Relaxed structures from a DFT study of these cases:
- atomic N on the Ru(0001) surface; 1.7 N atoms/nm²
- subsurface interstitial N under the Ru(0001) surface; 1.7 N atoms/nm²
- inward diffusion of N at the Ru(0001) surface; 1.7 N atoms/nm²
- outward diffusion of N at the Ru(0001) surface; 1.7 N atoms/nm²
- the transition state for diffusion of N into the Ru(0001) surface; 1.7 N atoms/nm²

They can include metastable forms, forms that only their symmetry keeps from distorting, and reference structures, such as a clean host or a free molecule. Many lattices were held, and may come from another functional. Learned potentials proposed many of the starting structures, and made any amorphous part.

A slab (1 N and 54 Ru atoms), relaxed in rev-vdW-DF2 with the first 18 atoms held:
55
Lattice="8.127 0 0 -4.0635 7.0382 0 0 0 24.2" pbc="T T F"
Ru 0 1.564 5.5
Ru 2.709 1.564 5.5
Ru 5.418 1.564 5.5
Ru -1.355 3.91 5.5
Ru 1.354 3.91 5.5
Ru 4.064 3.91 5.5
Ru -2.709 6.256 5.5
Ru 0 6.256 5.5
Ru 2.709 6.256 5.5
Ru 1.355 0.782 7.637
Ru 4.064 0.782 7.637
Ru 6.772 0.782 7.637
Ru 0 3.128 7.637
Ru 2.709 3.128 7.637
Ru 5.418 3.128 7.637
Ru -1.355 5.474 7.637
Ru 1.355 5.474 7.637
Ru 4.064 5.474 7.637
Ru 0 1.564 9.749
Ru 0 6.256 9.741
Ru 2.713 1.566 9.759
Ru 5.414 1.566 9.759
Ru -1.358 3.912 9.759
Ru 1.358 3.912 9.759
Ru 4.063 3.91 9.756
Ru -2.709 6.251 9.759
Ru 2.709 6.252 9.759
Ru 1.355 0.781 11.901
Ru 4.063 0.782 11.924
Ru 6.771 0.781 11.901
Ru 0 3.129 11.901
Ru 2.706 3.126 11.928
Ru 5.42 3.126 11.928
Ru -1.355 5.473 11.924
Ru 1.355 5.473 11.924
Ru 4.063 5.477 11.927
Ru 0 1.563 14.048
Ru 0 6.255 14.023
Ru 2.713 1.563 14.067
Ru 5.414 1.563 14.068
Ru -1.356 3.913 14.067
Ru 1.356 3.913 14.068
Ru 4.063 3.909 14.055
Ru -2.707 6.252 14.067
Ru 2.706 6.251 14.068
Ru 1.302 0.811 16.102
Ru 6.825 0.812 16.102
Ru 0 3.067 16.103
Ru 2.699 3.122 16.123
Ru 5.427 3.121 16.123
Ru 4.062 5.485 16.123
Ru 4.062 0.855 16.169
Ru -1.42 5.436 16.169
Ru 1.417 5.437 16.171
N -0.002 6.256 17.172

A slab (1 N and 54 Ru atoms), relaxed in rev-vdW-DF2 with the first 18 atoms held:
55
Lattice="8.127 0 0 -4.0635 7.0382 0 0 0 24.2" pbc="T T F"
Ru 0 1.564 5.5
Ru 2.709 1.564 5.5
Ru 5.418 1.564 5.5
Ru -1.355 3.91 5.5
Ru 1.354 3.91 5.5
Ru 4.064 3.91 5.5
Ru -2.709 6.256 5.5
Ru 0 6.256 5.5
Ru 2.709 6.256 5.5
Ru 1.355 0.782 7.637
Ru 4.064 0.782 7.637
Ru 6.772 0.782 7.637
Ru 0 3.128 7.637
Ru 2.709 3.128 7.637
Ru 5.418 3.128 7.637
Ru -1.355 5.474 7.637
Ru 1.355 5.474 7.637
Ru 4.064 5.474 7.637
Ru 0 1.562 9.766
Ru 2.708 1.563 9.758
Ru 5.419 1.563 9.758
Ru -1.356 3.909 9.754
Ru 1.357 3.909 9.754
Ru 4.064 3.911 9.759
Ru -2.71 6.257 9.766
Ru 0 6.258 9.754
Ru 2.711 6.256 9.766
Ru 1.357 0.783 11.917
Ru 4.064 0.772 11.916
Ru 6.772 0.782 11.917
Ru 0.001 3.137 11.909
Ru 2.701 3.133 11.916
Ru 5.428 3.133 11.916
Ru -1.346 5.469 11.91
Ru 1.347 5.469 11.909
Ru 4.064 5.473 11.917
Ru 2.698 1.556 14.037
Ru 5.432 1.557 14.038
Ru 4.065 3.924 14.037
Ru 0.002 1.555 14.065
Ru -1.355 3.908 14.059
Ru 1.358 3.909 14.059
Ru -2.716 6.26 14.065
Ru 0.001 6.258 14.059
Ru 2.718 6.261 14.065
N 4.066 2.344 15.552
Ru 1.301 0.749 16.143
Ru 6.83 0.749 16.143
Ru 0.002 3.091 16.102
Ru -1.385 5.491 16.101
Ru 1.388 5.492 16.102
Ru 4.065 5.537 16.143
Ru 4.065 0.561 16.315
Ru 2.522 3.237 16.313
Ru 5.61 3.237 16.314

A slab (1 N and 54 Ru atoms), relaxed in rev-vdW-DF2 with the first 18 atoms held:
55
Lattice="8.127 0 0 -4.0635 7.0382 0 0 0 24.2" pbc="T T F"
Ru 0 1.564 5.5
Ru 2.709 1.564 5.5
Ru 5.418 1.564 5.5
Ru -1.355 3.91 5.5
Ru 1.354 3.91 5.5
Ru 4.064 3.91 5.5
Ru -2.709 6.256 5.5
Ru 0 6.256 5.5
Ru 2.709 6.256 5.5
Ru 1.355 0.782 7.637
Ru 4.064 0.782 7.637
Ru 6.772 0.782 7.637
Ru 0 3.128 7.637
Ru 2.709 3.128 7.637
Ru 5.418 3.128 7.637
Ru -1.355 5.474 7.637
Ru 1.355 5.474 7.637
Ru 4.064 5.474 7.637
Ru -0.006 1.56 9.757
Ru 2.715 1.561 9.757
Ru 5.418 1.561 9.753
Ru -1.361 3.914 9.752
Ru 1.355 3.917 9.757
Ru 4.071 3.914 9.752
Ru -2.709 6.247 9.752
Ru 0.003 6.258 9.752
Ru 2.707 6.258 9.752
Ru 1.355 0.679 11.905
Ru 4.098 0.763 11.917
Ru 6.741 0.763 11.917
Ru 5.42 3.121 11.939
Ru -0.088 3.179 11.905
Ru 2.8 3.18 11.905
Ru -1.347 5.477 11.939
Ru 1.356 5.512 11.917
Ru 4.059 5.478 11.939
N 1.356 2.346 13.032
Ru -0.102 1.503 14.126
Ru 2.815 1.504 14.126
Ru 5.42 1.555 14.088
Ru -1.378 3.925 14.114
Ru 4.092 3.925 14.114
Ru 1.357 4.03 14.126
Ru -2.707 6.226 14.114
Ru 0.01 6.26 14.087
Ru 2.703 6.26 14.088
Ru 1.357 0.767 16.171
Ru 4.056 0.788 16.194
Ru 6.785 0.787 16.194
Ru -0.01 3.136 16.171
Ru 2.725 3.136 16.171
Ru 5.421 3.134 16.17
Ru -1.357 5.471 16.17
Ru 1.357 5.463 16.194
Ru 4.071 5.471 16.171

A slab (1 N and 54 Ru atoms), relaxed in rev-vdW-DF2 with the first 18 atoms held:
55
Lattice="8.127 0 0 -4.0635 7.0382 0 0 0 24.2" pbc="T T F"
Ru 0 1.564 5.5
Ru 2.709 1.564 5.5
Ru 5.418 1.564 5.5
Ru -1.355 3.91 5.5
Ru 1.354 3.91 5.5
Ru 4.064 3.91 5.5
Ru -2.709 6.256 5.5
Ru 0 6.256 5.5
Ru 2.709 6.256 5.5
Ru 1.355 0.782 7.637
Ru 4.064 0.782 7.637
Ru 6.772 0.782 7.637
Ru 0 3.128 7.637
Ru 2.709 3.128 7.637
Ru 5.418 3.128 7.637
Ru -1.355 5.474 7.637
Ru 1.355 5.474 7.637
Ru 4.064 5.474 7.637
Ru 2.709 6.256 9.74
Ru 0.016 1.575 9.758
Ru 2.709 1.564 9.759
Ru 5.402 1.575 9.758
Ru -1.354 3.909 9.758
Ru 1.353 3.89 9.758
Ru 4.066 3.89 9.758
Ru -2.691 6.264 9.759
Ru -0.018 6.264 9.758
Ru 6.773 0.924 11.846
Ru 1.231 5.402 11.845
Ru 4.187 5.402 11.846
Ru 1.374 0.791 11.972
Ru 4.046 0.791 11.972
Ru 0.022 3.115 11.974
Ru 2.71 3.105 11.972
Ru 5.398 3.115 11.974
Ru -1.354 5.497 11.974
N 2.709 6.255 12.637
Ru -0.003 1.565 14.149
Ru 2.711 1.561 14.121
Ru 5.425 1.565 14.149
Ru -1.354 3.908 14.112
Ru 1.351 3.911 14.149
Ru 4.07 3.911 14.149
Ru -2.708 6.248 14.149
Ru 0.002 6.248 14.149
Ru 2.711 6.254 14.497
Ru 1.372 0.788 16.202
Ru 4.051 0.788 16.202
Ru -0.005 3.13 16.19
Ru 2.711 3.108 16.202
Ru 5.426 3.129 16.191
Ru -1.353 5.465 16.191
Ru 6.775 0.859 16.315
Ru 1.288 5.431 16.315
Ru 4.134 5.432 16.316

A slab (1 N and 54 Ru atoms), relaxed in rev-vdW-DF2 with the first 18 atoms held:
55
Lattice="8.127 0 0 -4.0635 7.0382 0 0 0 24.2" pbc="T T F"
Ru 0 1.564 5.5
Ru 2.709 1.564 5.5
Ru 5.418 1.564 5.5
Ru -1.355 3.91 5.5
Ru 1.354 3.91 5.5
Ru 4.064 3.91 5.5
Ru -2.709 6.256 5.5
Ru 0 6.256 5.5
Ru 2.709 6.256 5.5
Ru 1.355 0.782 7.637
Ru 4.064 0.782 7.637
Ru 6.772 0.782 7.637
Ru 0 3.128 7.637
Ru 2.709 3.128 7.637
Ru 5.418 3.128 7.637
Ru -1.355 5.474 7.637
Ru 1.355 5.474 7.637
Ru 4.064 5.474 7.637
Ru 0.051 1.593 9.715
Ru 5.367 1.593 9.714
Ru 2.709 6.197 9.714
Ru 2.709 1.56 9.775
Ru -1.354 3.918 9.774
Ru 1.352 3.911 9.775
Ru 4.067 3.911 9.775
Ru -2.701 6.251 9.774
Ru -0.007 6.251 9.774
Ru 6.772 0.782 11.595
Ru 1.367 0.785 11.955
Ru 4.051 0.785 11.955
Ru 0.009 3.137 11.955
Ru 2.709 3.128 11.983
Ru 5.409 3.137 11.955
Ru -1.354 5.474 11.975
Ru 1.351 5.461 11.955
Ru 4.067 5.461 11.955
N 6.773 0.781 13.439
Ru 2.709 1.546 14.125
Ru -1.355 3.913 14.138
Ru 1.34 3.918 14.125
Ru 4.078 3.918 14.125
Ru -2.707 6.254 14.138
Ru -0.003 6.254 14.138
Ru 0.11 1.627 14.266
Ru 5.309 1.627 14.266
Ru 2.709 6.129 14.267
Ru 2.709 3.128 16.212
Ru -1.354 5.474 16.209
Ru 1.376 0.768 16.253
Ru 4.042 0.768 16.253
Ru 6.772 0.782 16.311
Ru -0.001 3.153 16.253
Ru 5.419 3.154 16.253
Ru 1.332 5.461 16.253
Ru 4.086 5.462 16.253

A slab (1 N and 54 Ru atoms), relaxed in rev-vdW-DF2 with the first 18 atoms held:
55
Lattice="8.127 0 0 -4.0635 7.0382 0 0 0 24.2" pbc="T T F"
Ru 0 1.564 5.5
Ru 2.709 1.564 5.5
Ru 5.418 1.564 5.5
Ru -1.355 3.91 5.5
Ru 1.354 3.91 5.5
Ru 4.064 3.91 5.5
Ru -2.709 6.256 5.5
Ru 0 6.256 5.5
Ru 2.709 6.256 5.5
Ru 1.355 0.782 7.637
Ru 4.064 0.782 7.637
Ru 6.772 0.782 7.637
Ru 0 3.128 7.637
Ru 2.709 3.128 7.637
Ru 5.418 3.128 7.637
Ru -1.355 5.474 7.637
Ru 1.355 5.474 7.637
Ru 4.064 5.474 7.637
Ru 4.063 3.911 9.747
Ru -2.71 6.255 9.747
Ru 2.71 6.256 9.747
Ru 0 1.562 9.76
Ru 2.705 1.566 9.754
Ru 5.421 1.566 9.754
Ru -1.355 3.911 9.76
Ru 1.356 3.911 9.76
Ru 0 6.252 9.754
Ru 1.342 0.773 11.917
Ru 4.063 0.783 11.898
Ru 6.784 0.773 11.917
Ru 0 3.129 11.92
Ru 2.71 3.143 11.917
Ru 5.415 3.143 11.917
Ru -1.369 5.469 11.916
Ru 1.368 5.469 11.916
Ru 4.063 5.475 11.925
Ru 2.633 1.608 14.009
Ru 5.492 1.608 14.008
Ru -0.001 6.17 14.009
Ru -0.001 1.553 14.105
Ru -1.365 3.917 14.105
Ru 1.364 3.917 14.105
Ru 4.063 3.921 14.098
Ru -2.718 6.253 14.098
Ru 2.717 6.253 14.099
N 4.063 0.783 15.014
Ru -0.001 3.131 16.137
Ru 1.32 0.774 16.184
Ru 6.805 0.774 16.184
Ru 2.699 3.163 16.183
Ru 5.425 3.162 16.183
Ru -1.38 5.45 16.184
Ru 1.378 5.45 16.184
Ru 4.063 5.477 16.155
Ru 4.062 0.787 16.821

A slab (1 N and 54 Ru atoms), relaxed in rev-vdW-DF2 with the first 18 atoms held:
55
Lattice="8.127 0 0 -4.0635 7.0382 0 0 0 24.2" pbc="T T F"
Ru 0 1.564 5.5
Ru 2.709 1.564 5.5
Ru 5.418 1.564 5.5
Ru -1.355 3.91 5.5
Ru 1.354 3.91 5.5
Ru 4.064 3.91 5.5
Ru -2.709 6.256 5.5
Ru 0 6.256 5.5
Ru 2.709 6.256 5.5
Ru 1.355 0.782 7.637
Ru 4.064 0.782 7.637
Ru 6.772 0.782 7.637
Ru 0 3.128 7.637
Ru 2.709 3.128 7.637
Ru 5.418 3.128 7.637
Ru -1.355 5.474 7.637
Ru 1.355 5.474 7.637
Ru 4.064 5.474 7.637
Ru 0 1.562 9.759
Ru 2.71 1.561 9.755
Ru 5.417 1.561 9.755
Ru -1.356 3.912 9.758
Ru 1.356 3.912 9.758
Ru 4.063 3.911 9.764
Ru -2.708 6.254 9.759
Ru 0 6.257 9.752
Ru 2.708 6.253 9.759
Ru 1.356 0.779 11.911
Ru 4.063 0.767 11.925
Ru 6.771 0.779 11.911
Ru 0 3.135 11.908
Ru 2.699 3.129 11.914
Ru 5.427 3.129 11.914
Ru -1.349 5.475 11.924
Ru 1.348 5.475 11.924
Ru 4.063 5.474 11.917
Ru 2.718 1.573 14.043
Ru 5.409 1.573 14.043
Ru 4.063 3.947 14.026
Ru 0 1.555 14.058
Ru -1.346 3.903 14.061
Ru 1.346 3.903 14.061
Ru -2.712 6.26 14.055
Ru 0 6.276 14.108
Ru 2.712 6.26 14.055
N 4.063 1.866 15.636
Ru 1.291 0.739 16.134
Ru 6.836 0.739 16.134
Ru 0 3.084 16.108
Ru -1.441 5.425 16.119
Ru 1.441 5.425 16.119
Ru 4.063 5.472 16.121
Ru 2.616 3.148 16.166
Ru 5.51 3.148 16.166
Ru 4.063 0.309 16.655
